Relaxed structures: F-43m GaSb(110) on Pm-3m BaZrO3(110)

3 cells of GaSb(110) on 3 of BaZrO3(110), with [1-1-2] along [1-11]; the film is strained by −2.9% and −2.9% in the plane and +1.9% along its normal. The learned potential PET-MAD placed the film on the substrate, for up to three pairs of terminations. DFT then relaxed up to 6 Å on each side of the interface, with the rest of the substrate held and the rest of the film rigid, and the same atoms of each slab alone.

The interface (21 Ba, 33 Ga, 63 O, 33 Sb and 21 Zr atoms), relaxed in r2SCAN+rVV10:
171
Lattice="4.1947 5.9322 0 -8.3894 5.9322 0 0 0 57.6" pbc="T T F"
O -6.289 4.788 6.789
O -2.095 4.788 6.789
O 2.1 4.788 6.789
O 0.003 2.798 7.731
O -4.192 8.73 7.731
O 0.003 8.73 7.731
Ba 0.002 0.053 7.783
Ba -4.193 5.985 7.783
Ba 0.002 5.985 7.783
Zr -2.096 3.191 7.856
Zr 2.099 3.191 7.856
Zr -2.096 9.123 7.856
O -6.291 7.266 9.177
O -2.097 7.266 9.177
O 2.098 7.266 9.177
O -2.099 4.259 9.503
O 2.096 4.259 9.503
O -2.099 10.191 9.503
Ba -4.194 2.973 10.833
Ba 0.001 2.973 10.833
O -4.194 5.914 10.785
O 0.001 5.914 10.785
Zr -6.292 5.969 10.787
Zr -2.097 5.969 10.787
Zr 2.097 5.969 10.787
Ba -4.194 8.905 10.833
O -4.194 11.846 10.785
O -2.097 1.483 12.285
O -6.292 4.449 12.285
O -2.097 4.449 12.285
O 2.097 4.449 12.285
O -6.292 7.415 12.285
O -2.097 7.415 12.285
Ba 0 0 13.768
O -4.195 2.966 13.768
Zr -2.097 2.966 13.768
O 0 2.966 13.768
Zr 2.097 2.966 13.768
Ba -4.195 5.932 13.768
Ba 0 5.932 13.768
O -4.195 8.898 13.768
Zr -2.097 8.898 13.768
O -2.097 1.483 15.251
O -6.292 4.449 15.251
O -2.097 4.449 15.251
O 2.097 4.449 15.251
O -6.292 7.415 15.251
O -2.097 7.415 15.251
O 0 0 16.734
Ba -4.195 2.966 16.734
Ba 0 2.966 16.734
Zr -6.292 5.932 16.734
O -4.195 5.932 16.734
Zr -2.097 5.932 16.734
O 0 5.932 16.734
Zr 2.097 5.932 16.734
Ba -4.195 8.898 16.734
O -2.097 1.483 18.217
O -6.292 4.449 18.217
O -2.097 4.449 18.217
O 2.097 4.449 18.217
O -6.292 7.415 18.217
O -2.097 7.415 18.217
Ba 0 0 19.7
O -4.195 2.966 19.7
Zr -2.097 2.966 19.7
O 0 2.966 19.7
Zr 2.097 2.966 19.7
Ba -4.195 5.932 19.7
Ba 0 5.932 19.7
O -4.195 8.898 19.7
Zr -2.097 8.898 19.7
O -2.097 1.483 21.183
O -6.292 4.449 21.183
O -2.097 4.449 21.183
O 2.097 4.449 21.183
O -6.292 7.415 21.183
O -2.097 7.415 21.183
Zr -6.317 5.945 22.635
O -4.196 5.94 22.643
O 0.015 5.943 22.627
O 4.189 5.925 22.601
Ba -4.194 8.918 22.607
Ba -4.154 2.956 22.66
Ba -0.01 2.979 22.664
Zr -2.059 5.927 22.665
Zr 2.103 5.952 22.687
O -2.04 4.326 24.012
O 2.158 4.33 24.03
O -2.141 10.323 24.141
O -6.397 7.229 24.254
O -2.052 7.223 24.333
O 2.088 7.272 24.319
O -4.191 3.033 25.347
O -4.221 8.664 25.279
O 0.02 2.973 25.388
Ba -4.166 5.867 25.367
Zr -6.271 8.916 25.513
Zr -2.11 8.942 25.575
Zr -2.073 3.074 25.652
Ba -4.178 11.845 25.686
Ba 0.036 5.904 25.763
O -2.148 4.803 26.796
O 1.998 4.464 26.868
O -2.768 10.004 27.13
Ga -1.537 1.656 28.217
Sb -5.056 7.05 28.325
Ga -3.13 5.003 28.464
Sb 0.077 8.479 28.456
Ga -3.77 9.376 28.616
Sb 2.445 5.004 28.798
Sb -0.147 1.812 30.559
Sb -1.601 5.667 30.603
Ga -6.242 6.45 30.627
Ga 0.63 4.284 30.653
Ga -0.72 8.118 30.861
Sb -2.649 9.835 30.883
Ga -1.352 1.351 32.861
Sb 1.986 4.821 32.865
Ga -2.853 5.273 32.884
Sb -4.948 6.839 32.884
Ga -4.233 9.334 32.905
Sb -3.514 2.762 32.957
Sb -0.069 1.838 35.092
Ga 0.674 4.324 35.092
Sb -1.467 5.793 35.092
Ga -6.317 6.302 35.092
Ga -0.725 8.279 35.092
Sb -2.866 9.748 35.092
Ga -1.424 1.358 37.294
Sb -3.565 2.827 37.294
Sb 2.028 4.804 37.294
Ga -2.822 5.313 37.294
Sb -4.963 6.782 37.294
Ga -4.22 9.268 37.294
Sb -0.069 1.838 39.496
Ga 0.674 4.324 39.496
Sb -1.467 5.793 39.496
Ga -6.317 6.302 39.496
Ga -0.725 8.279 39.496
Sb -2.866 9.748 39.496
Ga -1.424 1.358 41.698
Sb -3.565 2.827 41.699
Sb 2.028 4.804 41.699
Ga -2.822 5.313 41.698
Sb -4.963 6.782 41.699
Ga -4.22 9.268 41.698
Sb -0.069 1.838 43.901
Ga 0.674 4.324 43.901
Sb -1.467 5.793 43.901
Ga -6.317 6.302 43.901
Ga -0.725 8.279 43.901
Sb -2.866 9.748 43.901
Ga -1.442 1.359 46.077
Sb -3.592 2.824 46.127
Sb 2.001 4.801 46.127
Ga -2.84 5.314 46.077
Sb -4.99 6.778 46.127
Ga -4.239 9.268 46.077
Sb -0.064 1.848 48.251
Sb -1.462 5.803 48.251
Sb -2.86 9.758 48.251
Ga 0.701 4.342 48.411
Ga -6.29 6.319 48.411
Ga -0.697 8.296 48.411
Ga -3.27 5.172 50.005
Ga 2.323 7.149 50.005
Ga -4.668 9.126 50.005
Sb -3.793 2.762 50.808
Sb 1.8 4.739 50.808
Sb -5.191 6.717 50.808

The strained slab of F-43m GaSb(110) alone (33 Ga and 33 Sb atoms), relaxed in r2SCAN+rVV10:
66
Lattice="4.1947 5.9322 0 -8.3894 5.9322 0 0 0 35.84" pbc="T T F"
Sb -3.696 2.717 6.604
Sb 1.897 4.694 6.604
Sb -5.094 6.671 6.604
Ga -3.164 5.13 7.399
Ga 2.429 7.107 7.399
Ga -4.562 9.085 7.399
Ga 0.804 4.316 9.008
Ga -6.187 6.294 9.008
Ga -0.594 8.271 9.008
Sb 0.038 1.819 9.162
Sb -1.36 5.774 9.162
Sb -2.758 9.729 9.162
Ga -1.344 1.33 11.346
Sb -3.494 2.794 11.283
Sb 2.099 4.771 11.283
Ga -2.742 5.285 11.346
Sb -4.892 6.749 11.283
Ga -4.14 9.24 11.346
Sb 0.026 1.818 13.517
Ga 0.769 4.304 13.517
Sb -1.373 5.773 13.517
Ga -6.223 6.282 13.517
Ga -0.63 8.259 13.517
Sb -2.771 9.727 13.517
Ga -1.329 1.338 15.719
Sb -3.47 2.807 15.72
Sb 2.123 4.784 15.72
Ga -2.727 5.293 15.719
Sb -4.868 6.761 15.72
Ga -4.125 9.248 15.719
Sb 0.026 1.818 17.922
Ga 0.769 4.304 17.922
Sb -1.373 5.773 17.922
Ga -6.223 6.282 17.922
Ga -0.63 8.259 17.922
Sb -2.771 9.727 17.922
Ga -1.329 1.338 20.124
Sb -3.47 2.807 20.124
Sb 2.123 4.784 20.124
Ga -2.727 5.293 20.124
Sb -4.868 6.761 20.124
Ga -4.125 9.248 20.124
Sb 0.026 1.818 22.327
Ga 0.769 4.304 22.326
Sb -1.373 5.773 22.327
Ga -6.223 6.282 22.326
Ga -0.63 8.259 22.326
Sb -2.771 9.727 22.327
Ga -1.347 1.338 24.503
Ga -2.745 5.293 24.503
Ga -4.144 9.248 24.503
Sb -3.497 2.803 24.552
Sb 2.096 4.781 24.552
Sb -4.895 6.758 24.552
Sb 0.031 1.828 26.676
Sb -1.367 5.782 26.676
Sb -2.765 9.737 26.676
Ga 0.796 4.321 26.837
Ga -6.195 6.298 26.837
Ga -0.602 8.276 26.837
Ga -3.175 5.151 28.431
Ga 2.418 7.129 28.431
Ga -4.573 9.106 28.431
Sb -3.698 2.742 29.234
Sb 1.895 4.719 29.234
Sb -5.097 6.696 29.234
